Relaxed crystal structures

TlCuZrS3 (Cmcm), relaxed in r2SCAN+rVV10:
{"group": "Cmcm", "cell": {"a": 3.713, "b": 14, "c": 9.768}, "sites": [["Tl", "4c", 0, 0.2566, 0.25], ["Cu", "4c", 0, 0.5391, 0.25], ["Zr", "4a", 0, 0, 0], ["S", "4c", 0, 0.9391, 0.25], ["S", "8f", 0, 0.3761, 0.5509]]}

NaCuZrSe3 (Pnma), relaxed in r2SCAN+rVV10:
{"group": "Pnma", "cell": {"a": 13.364, "b": 3.834, "c": 10.276}, "sites": [["Na", "4c", 0.2265, 0.25, 0.0442], ["Cu", "4c", 0.4922, 0.25, 0.5908], ["Zr", "4c", 0.0106, 0.25, 0.3221], ["Se", "4c", 0.1055, 0.25, 0.5647], ["Se", "4c", 0.3598, 0.25, 0.7516], ["Se", "4c", 0.3937, 0.25, 0.3822]]}
